Relaxed structures from a DFT study of the asymmetric 43.2° grain boundary (5 -8 4)/(-10 -2 1) (Σ35) in L12 Al3Sc

They can include metastable forms and reference structures, such as a clean host or a free molecule. Learned potentials proposed many of the starting structures, and made any amorphous part.

A form of the boundary (246 Al and 82 Sc atoms), relaxed in r2SCAN:
328
Lattice="9.1379 0 0.0044 0 18.7272 0.0071 -0.6615 3.5448 33.5667" pbc="T T T"
Al 0 0 0
Al 1.825 2.225 0.186
Al 6.394 11.597 0.234
Al 3.661 4.451 0.371
Sc 8.221 13.828 0.43
Al 5.49 6.681 0.57
Al 0.907 16.059 0.61
Al 7.311 8.914 0.791
Sc 2.742 18.283 0.804
Al 4.575 1.783 0.988
Al 0.004 11.155 1.004
Sc 6.405 4.009 1.199
Al 1.827 13.387 1.214
Al 8.23 6.229 1.381
Al 3.65 15.609 1.41
Sc 0.918 8.47 1.585
Al 5.485 17.838 1.604
Al 7.317 1.336 1.806
Al 2.745 10.707 1.794
Al 0.001 3.556 1.993
Sc 4.564 12.935 2.034
Al 1.826 5.773 2.151
Al 6.395 15.16 2.227
Al 3.668 8.03 2.358
Sc 8.216 17.389 2.428
Al 0.904 0.894 2.609
Al 5.478 10.26 2.611
Sc 2.744 3.115 2.788
Al 7.3 12.507 2.842
Al 4.584 5.334 2.955
Al -0.022 14.716 3.033
Sc 6.389 7.569 3.166
Al 1.812 16.947 3.206
Al 3.639 0.445 3.388
Al 8.215 9.827 3.355
Al 5.509 2.693 3.591
Sc 0.912 12.045 3.595
Al 7.332 4.91 3.828
Al 2.725 14.281 3.807
Al 0.006 7.127 3.956
Sc 4.563 16.5 4.004
Al 1.842 9.363 4.175
Al 6.423 18.727 4.222
Sc 8.231 2.256 4.446
Al 3.653 11.573 4.436
Al 0.908 4.448 4.618
Sc 2.789 6.668 4.649
Al 5.479 13.828 4.668
Al 7.286 16.041 4.864
Al 0 18.317 5.043
Al 4.623 8.892 5.095
Al 1.814 1.828 5.226
Sc 6.372 11.172 5.228
Al 3.717 4.039 5.404
Al 8.188 13.366 5.525
Al 5.461 6.194 5.625
Al 7.377 8.53 5.632
Sc 0.881 15.596 5.636
Al 2.712 17.85 5.785
Sc 4.6 1.356 5.885
Al -0.03 10.725 5.97
Al 1.812 12.925 6.154
Al 6.409 3.648 6.315
Sc 8.205 5.911 6.431
Al 1.064 7.914 6.409
Al 3.625 15.206 6.405
Al 5.499 17.414 6.653
Sc 2.692 10.214 6.817
Al 7.321 0.914 6.895
Al 1.861 5.278 7.037
Al 4.548 12.43 7.06
Al 3.632 7.45 7.298
Sc 6.268 14.711 7.369
Al 8.139 16.987 7.397
Al 2.853 2.701 7.679
Sc 0.905 19.242 7.671
Al 6.288 7.561 7.837
Al 8.627 9.058 7.988
Al 5.327 9.999 7.958
Al 7.316 11.901 8.058
Al 3.803 18.817 8.13
Al 1.655 16.483 8.238
Al -0.127 14.306 8.279
Sc 8.791 3.5 8.436
Al 0.901 11.641 8.42
Al 5.696 2.293 8.578
Sc 2.694 13.804 8.635
Sc 5.076 5.207 8.873
Al 4.081 16.158 9.099
Al 2.325 4.466 9.407
Al 7.854 6.141 9.418
Sc 1.468 7.186 9.37
Al 6.524 16.614 9.58
Al 4.268 8.028 9.795
Al -0.17 17.549 9.902
Al 7.913 1.26 10.12
Sc 6.962 8.983 10.147
Sc 3.276 10.763 10.23
Al 2.422 18.328 10.168
Al 0.556 9.804 10.341
Al 5.186 19.074 10.344
Al 1.462 2.099 10.405
Al 6.019 11.625 10.566
Al 4.186 3.027 10.738
Sc 8.781 12.552 10.719
Al 6.932 3.938 10.837
Sc 5.142 14.328 11.081
Al 0.473 4.886 11.151
Al 2.426 13.266 11.281
Al 3.366 5.838 11.356
Al 7.956 15.197 11.356
Al 6.049 6.61 11.509
Sc 1.629 15.958 11.487
Al 8.803 7.536 11.747
Al 4.306 16.968 11.846
Al 2.411 8.478 11.9
Sc 7.062 17.867 12.063
Al 5.099 9.397 12.166
Al 0.627 18.714 12.258
Al 7.873 10.318 12.401
Sc 3.324 19.639 12.492
Al 6.074 1.78 12.596
Al 1.497 11.135 12.601
Sc 8.783 2.653 12.751
Al 4.261 12.028 12.781
Al 2.382 3.581 12.91
Al 6.967 12.971 12.931
Sc 5.148 4.429 13.163
Al 0.583 13.835 13.185
Al 7.869 5.334 13.352
Al 3.368 14.71 13.407
Sc 1.484 6.24 13.546
Al 6.11 15.601 13.573
Al 4.234 7.121 13.76
Al 8.861 16.477 13.786
Sc 6.965 8.029 13.938
Al 2.43 17.364 13.995
Al 0.575 8.915 14.162
Al 5.181 18.272 14.225
Sc 3.326 9.788 14.379
Al 7.921 19.174 14.408
Al 6.06 10.708 14.585
Al 1.497 20.078 14.599
Al 4.249 2.241 14.802
Sc 8.802 11.602 14.785
Al 6.984 3.123 14.975
Al 2.429 12.481 14.98
Al 0.573 4.015 15.157
Sc 5.178 13.383 15.198
Al 3.313 4.896 15.355
Al 7.912 14.27 15.393
Al 6.061 5.792 15.556
Sc 1.52 15.148 15.607
Al 8.794 6.683 15.754
Al 4.264 16.046 15.804
Al 2.406 7.571 15.96
Sc 7.006 16.932 16.006
Al 5.151 8.469 16.168
Al 0.604 17.822 16.203
Al 7.893 9.36 16.37
Sc 3.338 18.719 16.389
Al 1.502 10.249 16.577
Al 6.08 19.61 16.593
Sc -0.323 1.779 16.783
Al 4.246 11.142 16.783
Al 2.413 2.675 16.972
Al 6.991 12.036 16.989
Sc 5.154 3.565 17.176
Al 0.6 12.924 17.196
Al 7.889 4.462 17.362
Al 3.342 13.816 17.398
Sc 1.486 5.353 17.56
Al 6.086 14.714 17.605
Al 4.228 6.239 17.761
Al -0.302 15.602 17.811
Sc 6.973 7.137 17.959
Al 2.432 16.493 18.009
Al 0.58 8.015 18.172
Al 5.179 17.389 18.211
Sc 3.315 8.902 18.367
Al 7.92 18.269 18.409
Al 6.064 9.804 18.586
Al 1.509 19.162 18.59
Sc -0.31 10.683 18.781
Al 4.243 20.043 18.763
Al 6.996 2.206 18.967
Al 2.433 11.577 18.98
Al 0.572 3.111 19.157
Sc 5.166 12.497 19.186
Al 3.312 4.013 19.341
Al 7.918 13.369 19.404
Al 6.062 4.921 19.57
Sc 1.528 14.256 19.627
Al -0.369 5.808 19.78
Al 4.258 15.164 19.805
Al 2.382 6.683 19.992
Sc 7.008 16.045 20.02
Al 5.124 7.575 20.159
Al 0.624 16.951 20.214
Al 7.91 8.45 20.381
Sc 3.345 17.855 20.403
Al 1.525 9.313 20.634
Al 6.111 18.704 20.655
Al 4.232 10.257 20.785
Sc -0.291 19.631 20.815
Al 6.995 11.15 20.964
Al 2.419 20.505 20.97
Sc 5.168 2.646 21.074
Al 0.619 11.967 21.164
Al 7.866 3.57 21.307
Al 3.393 12.888 21.4
Sc 1.431 4.417 21.503
Al 4.187 5.317 21.72
Al 6.082 13.807 21.666
Al -0.311 14.749 21.819
Sc 6.864 6.327 22.078
Al 2.443 15.675 22.056
Al 0.536 7.088 22.21
Al 5.127 16.447 22.209
Al 6.066 9.019 22.285
Al 8.019 17.398 22.414
Sc 3.351 7.957 22.484
Al 1.561 18.347 22.729
Sc -0.289 9.732 22.847
Al 4.307 19.258 22.828
Al 2.473 10.66 22.999
Al 3.307 3.211 23.221
Al 7.937 12.481 23.224
Al 7.031 20.186 23.161
Sc 5.217 11.522 23.336
Al 6.07 3.957 23.397
Sc 1.53 13.302 23.419
Al 0.58 21.025 23.445
Al 8.663 4.736 23.664
Al 4.225 14.257 23.77
Al 1.969 5.671 23.985
Al 0.639 16.144 24.148
Sc 7.024 15.098 24.196
Al 6.168 17.818 24.159
Al 4.412 6.127 24.466
Sc 3.417 17.077 24.693
Sc 5.799 8.48 24.931
Al 2.796 19.992 24.988
Al 7.592 10.644 25.146
Sc -0.298 18.785 25.129
Al 6.838 5.802 25.327
Al 8.619 7.979 25.287
Al 4.69 3.468 25.435
Al 1.177 10.384 25.507
Al 3.166 12.285 25.608
Al -0.134 13.227 25.578
Al 2.204 14.724 25.728
Sc 7.588 3.042 25.895
Al 5.64 19.584 25.887
Al 0.353 5.298 26.168
Sc 2.225 7.574 26.197
Al 4.861 14.835 26.267
Al 3.945 9.855 26.506
Al 6.632 17.006 26.529
Sc 5.8 12.071 26.748
Al 1.171 21.371 26.67
Al 2.994 4.871 26.912
Sc 0.287 16.374 27.135
Al 4.868 7.079 27.161
Al 7.428 14.37 27.157
Al 2.084 18.637 27.251
Al 6.68 9.36 27.411
Al 8.522 11.56 27.596
Sc 3.893 20.929 27.68
Al 5.781 4.434 27.781
Sc 7.611 6.689 27.929
Al 1.116 13.755 27.933
Al 3.032 16.091 27.941
Al 0.304 8.919 28.041
Al 4.776 18.245 28.162
Sc 2.12 11.113 28.338
Al 6.678 20.457 28.34
Al 8.492 3.968 28.523
Al 3.87 13.393 28.471
Al 1.207 6.243 28.702
Al 3.014 8.457 28.898
Sc 5.704 15.617 28.917
Al 7.585 17.836 28.948
Al 4.84 10.712 29.13
Sc 0.262 20.029 29.119
Al 2.069 3.557 29.344
Al 6.651 12.921 29.39
Sc 3.93 5.785 29.562
Al 8.487 15.158 29.61
Al 1.16 17.375 29.738
Al 5.767 8.004 29.759
Sc 7.581 10.239 29.97
Al 2.984 19.592 29.975
Al 0.277 12.457 30.211
Al 4.853 21.84 30.177
Al 6.681 5.338 30.36
Sc 2.104 14.716 30.399
Al 8.514 7.568 30.533
Al 3.909 16.95 30.611
Al 1.193 9.778 30.724
Sc 5.749 19.169 30.777
Al 3.015 12.025 30.954
Al 7.588 21.391 30.957
Sc 0.276 4.896 31.137
Al 4.824 14.254 31.207
Al 2.097 7.125 31.339
Al 6.667 16.512 31.415
Sc 3.929 9.349 31.532
Al 8.492 18.729 31.573
Al 5.747 11.578 31.771
Al 1.176 20.949 31.76
Al 3.007 4.447 31.962
Sc 7.574 13.815 31.98
Al 4.843 6.676 32.156
Al 0.262 16.056 32.184
Al 6.666 8.897 32.351
Sc 2.088 18.275 32.367
Al 8.489 11.129 32.562
Al 3.917 20.502 32.578
Sc 5.751 4.002 32.762
Al 1.181 13.37 32.774
Al 7.586 6.226 32.955
Al 3.003 15.603 32.995
Sc 0.272 8.457 33.136
Al 4.831 17.834 33.194
Al 2.099 10.688 33.332
Al 6.668 20.06 33.379
Sc 3.907 12.908 33.567

A form of the boundary (240 Al and 80 Sc atoms), relaxed in r2SCAN:
320
Lattice="9.1379 0 0.0052 0 18.7272 0.0125 -3.8555 -6.1641 32.7583" pbc="T T T"
Al 0 0 0
Sc 1.835 2.236 0.185
Al 6.391 11.58 0.216
Al 3.663 4.46 0.388
Al 8.219 13.812 0.428
Sc 5.484 6.685 0.6
Al 0.913 16.039 0.614
Al 7.312 8.912 0.811
Al 2.746 18.285 0.807
Al 4.574 1.802 1.014
Sc -0.005 11.143 1.045
Al 6.388 4.014 1.199
Al 1.828 13.37 1.227
Al 8.223 6.243 1.373
Sc 3.659 15.604 1.392
Al 0.907 8.466 1.573
Al 5.481 17.832 1.584
Sc 7.312 1.337 1.761
Al 2.748 10.705 1.794
Al 0.001 3.58 1.955
Al 4.562 12.929 2.017
Sc 1.835 5.794 2.164
Al 6.393 15.17 2.222
Al 3.671 8.024 2.407
Al 8.233 17.385 2.401
Al 0.931 0.894 2.581
Sc 5.477 10.268 2.628
Al 2.761 3.131 2.791
Al 7.306 12.462 2.857
Al 4.574 5.336 3.01
Sc -0.016 14.697 3.01
Al 6.415 7.594 3.205
Al 1.842 16.949 3.183
Sc 3.688 0.461 3.415
Al 8.204 9.834 3.455
Al 5.499 2.669 3.673
Al 0.906 12.06 3.699
Sc 7.302 4.891 3.817
Al 2.726 14.24 3.829
Al -0.001 7.129 3.934
Al 4.582 16.504 3.978
Al 6.423 -0.042 4.131
Sc 1.816 9.391 4.113
Al 8.267 2.224 4.268
Al 0.915 4.479 4.546
Al 3.627 11.608 4.457
Sc 5.47 13.821 4.597
Al 2.771 6.711 4.792
Al 7.324 16.035 4.851
Sc 0.033 -0.453 5.029
Al 4.576 8.929 5.093
Al 1.857 1.797 5.154
Sc 3.599 4.053 5.428
Al 6.355 11.099 5.379
Al 8.186 13.316 5.456
Al 0.933 15.6 5.511
Al 5.441 6.312 5.594
Al 2.775 -0.856 5.74
Sc 7.383 8.437 5.837
Al 4.505 1.449 6.243
Al 0.004 10.707 6.197
Al 1.054 8.051 6.34
Al 3.63 15.189 6.337
Al 8.184 5.707 6.381
Sc 5.486 -1.217 6.545
Al 7.261 1.013 6.468
Sc 1.71 13.014 6.56
Al 2.842 10.204 6.743
Sc -0.05 3.068 6.775
Al 6.23 3.717 6.776
Al 4.566 12.497 6.951
Al 1.545 5.329 7.207
Al 6.183 14.795 7.197
Al 1.157 0.598 7.554
Al 4.019 5.631 7.808
Al -0.432 14.839 7.756
Sc 1.769 16.519 7.953
Al 8.139 -1.03 8.063
Al 6.441 6.69 8.119
Sc 5.322 9.314 8.052
Sc 7.295 12.254 8.111
Al -0.08 7.232 8.434
Al 2.629 8.086 8.503
Al 3.585 0.122 8.625
Al -0.991 9.633 8.719
Sc 6.21 1.458 8.919
Al 4.487 16.265 8.854
Al 1.568 10.825 8.975
Sc 2.61 3.145 9.067
Al -0.111 2.083 9.355
Al 4.453 11.693 9.369
Al 3.258 14.1 9.463
Al 5.373 4.106 9.598
Sc -0.941 4.83 9.589
Al 0.706 13.405 9.589
Al 6.469 14.884 9.857
Al 1.782 5.86 10.02
Al -0.063 16.086 10.197
Sc 4.509 6.804 10.279
Al 2.589 -1.706 10.539
Al 7.233 7.637 10.467
Al 5.447 -0.802 10.597
Al -0.971 -0.023 10.722
Sc 0.838 8.545 10.73
Al 3.569 9.472 10.732
Al 1.722 0.886 10.929
Sc 6.321 10.31 10.991
Al 4.395 1.817 11.081
Al -0.134 11.22 11.142
Al 7.201 2.714 11.345
Sc 2.589 12.113 11.44
Al 0.861 3.581 11.518
Al 5.382 12.962 11.57
Al 3.554 4.488 11.739
Sc -1.027 13.849 11.844
Al 6.332 5.376 11.956
Al 1.719 14.76 11.959
Sc 4.512 15.638 12.113
Al -0.088 6.249 12.16
Al 7.235 -2.185 12.35
Al 2.666 7.182 12.418
Al 5.396 8.086 12.613
Sc 0.81 -1.297 12.651
Al 3.564 -0.397 12.774
Al -1.011 8.978 12.814
Sc 6.291 0.499 12.954
Al 1.74 9.88 13.021
Al -0.081 1.387 13.138
Al 4.469 10.751 13.185
Sc 2.664 2.275 13.379
Al 7.196 11.645 13.389
Al 5.386 3.176 13.544
Al 0.808 12.536 13.609
Sc -1.003 4.046 13.759
Al 3.561 13.44 13.772
Al 1.739 4.948 13.955
Al 6.295 14.329 13.983
Sc 4.481 5.844 14.189
Al -0.093 15.209 14.201
Al 2.665 -2.633 14.382
Al 7.222 6.731 14.377
Al 5.391 -1.735 14.567
Sc 0.823 7.631 14.585
Al -1.02 -0.842 14.782
Al 3.563 8.521 14.81
Al 1.743 0.054 14.985
Sc 6.302 9.413 14.99
Al 4.486 0.944 15.168
Al -0.095 10.308 15.206
Al 7.227 1.833 15.368
Sc 2.647 11.203 15.397
Al 0.821 2.718 15.564
Al 5.392 12.088 15.581
Al 3.566 3.619 15.771
Sc -1.013 12.983 15.785
Al 6.307 4.506 15.97
Al 1.732 13.875 16
Al -0.092 5.398 16.168
Sc 4.479 14.756 16.18
Al -1.918 -3.071 16.382
Al 2.651 6.292 16.382
Sc 0.822 -2.171 16.585
Al 5.393 7.187 16.596
Al 3.57 -1.291 16.764
Al -1.006 8.079 16.794
Sc 6.314 -0.398 16.979
Al 1.735 8.966 16.994
Al -0.091 0.497 17.184
Al 4.48 9.867 17.2
Sc 2.654 1.382 17.367
Al -1.926 10.752 17.396
Al 5.396 2.277 17.559
Al 0.815 11.64 17.597
Sc -1.001 3.172 17.774
Al 3.558 12.531 17.78
Al 1.738 4.064 17.955
Al 6.321 13.426 17.983
Sc 4.478 4.954 18.18
Al -0.09 14.32 18.197
Al -1.921 5.854 18.388
Al 2.637 15.218 18.383
Al 5.394 -2.624 18.563
Sc 0.82 6.741 18.575
Al -0.994 -1.744 18.781
Al 3.562 7.637 18.809
Al 1.74 -0.856 18.992
Sc 6.304 8.539 19.006
Al 4.493 0.049 19.156
Al -0.085 9.409 19.221
Al -1.895 0.939 19.376
Sc 2.637 10.31 19.386
Al 0.832 1.834 19.58
Al 5.382 11.198 19.627
Al 3.561 2.705 19.744
Sc -0.99 12.086 19.811
Al 6.312 3.606 19.95
Al 1.737 12.982 19.991
Sc 4.491 13.882 20.113
Al -0.095 4.498 20.151
Al 2.635 5.403 20.346
Al -1.934 14.77 20.414
Al 5.389 6.336 20.605
Sc 0.789 -3.053 20.651
Al 3.582 -2.175 20.806
Al -1.031 7.209 20.808
Sc 6.328 -1.264 20.921
Al 1.747 8.097 21.026
Al -0.081 -0.377 21.195
Al 4.44 9.004 21.246
Sc 2.712 0.472 21.325
Al -1.9 9.871 21.419
Al 5.435 1.365 21.623
Al 0.906 10.768 21.684
Sc -1.02 2.275 21.773
Al 3.579 11.699 21.836
Al 1.732 3.113 22.032
Sc 4.463 4.04 22.035
Al 6.272 12.608 22.043
Al -0.146 13.387 22.168
Al 2.712 14.291 22.226
Al -1.932 4.948 22.298
Sc 0.793 5.781 22.486
Al 5.364 -3.502 22.567
Al 3.519 6.725 22.745
Al -1.168 -2.299 22.907
Al 4.595 -0.82 23.176
Sc 6.242 7.755 23.175
Al -0.072 8.479 23.167
Al 2.043 -1.515 23.302
Al 0.848 0.892 23.395
Al 5.412 10.502 23.41
Sc 2.691 9.44 23.697
Al 3.733 1.76 23.789
Sc -0.909 11.127 23.846
Al 0.814 -3.68 23.911
Al 6.292 2.952 24.046
Al 1.716 12.463 24.14
Al 2.672 4.499 24.262
Al 5.381 5.353 24.33
Al -1.14 5.895 24.646
Sc -1.994 0.331 24.654
Sc -0.021 3.271 24.712
Al -2.838 13.615 24.702
Sc 3.532 -3.934 24.812
Al 5.733 -2.254 25.009
Al 1.282 6.954 24.957
Al 4.144 11.987 25.21
Al -0.882 -2.211 25.568
Al 3.756 7.256 25.558
Al 0.735 0.088 25.813
Al 2.459 2.381 26.021
Al -0.929 8.868 25.989
Sc 5.351 9.517 25.99
Sc -0.185 -4.925 26.208
Sc 3.591 -0.429 26.204
Al -1.96 11.572 26.297
Al 1.671 -2.604 26.428
Al 4.248 4.534 26.425
Al -2.883 6.878 26.383
Al 0.796 11.136 26.522
Al 5.297 1.878 26.568
Sc -2.082 4.148 26.928
Al 2.526 13.44 27.024
Al -0.14 6.273 27.17
Al 4.368 -3.015 27.254
Al -2.885 -0.731 27.309
Sc 1.702 8.532 27.336
Al -1.054 1.486 27.385
Al 3.444 10.788 27.611
Al 0.725 3.656 27.671
Sc 5.268 13.037 27.735
Al -2.023 -3.45 27.913
Al 2.53 5.874 27.973
Sc -0.169 -1.236 28.168
Al 4.386 8.105 28.218
Al 1.674 0.976 28.308
Al -2.966 10.361 28.497
Al -1.122 12.627 28.634
Sc 3.485 3.194 28.652
Al 0.719 -3.919 28.787
Al 5.302 5.456 28.83
Al 2.575 -1.655 28.936
Sc -2.001 7.694 28.948
Al 4.395 0.525 29.066
Al -0.198 9.916 29.091
Al -2.903 2.751 29.31
Sc 1.613 12.124 29.35
Al 3.459 -4.365 29.581
Al -1.113 4.991 29.56
Sc 5.317 -2.112 29.755
Al 0.727 7.249 29.755
Al -2.005 0.123 29.908
Al 2.54 9.454 29.973
Sc -0.176 2.317 30.137
Al 4.37 11.691 30.183
Al -2.932 -4.8 30.363
Al 1.63 4.561 30.358
Al -1.092 -2.585 30.543
Sc 3.466 6.791 30.601
Al 0.739 -0.344 30.748
Al 5.3 9.005 30.81
Al 2.553 1.88 30.97
Sc -2.011 11.248 31.004
Al -0.18 -5.247 31.18
Al 4.394 4.119 31.192
Sc 1.642 -3.019 31.372
Al -2.922 6.342 31.392
Al 3.473 -0.785 31.537
Al -1.087 8.57 31.565
Sc 5.306 1.442 31.72
Al 0.727 10.783 31.751
Al 2.555 -5.7 31.958
Al -2.011 3.673 31.953
Al 4.388 -3.454 32.151
Sc -0.183 5.9 32.165
Al -2.918 -1.227 32.337
Al 1.638 8.124 32.376
Al -1.09 1.005 32.549
Sc 3.466 10.349 32.58
Al 0.713 3.199 32.758
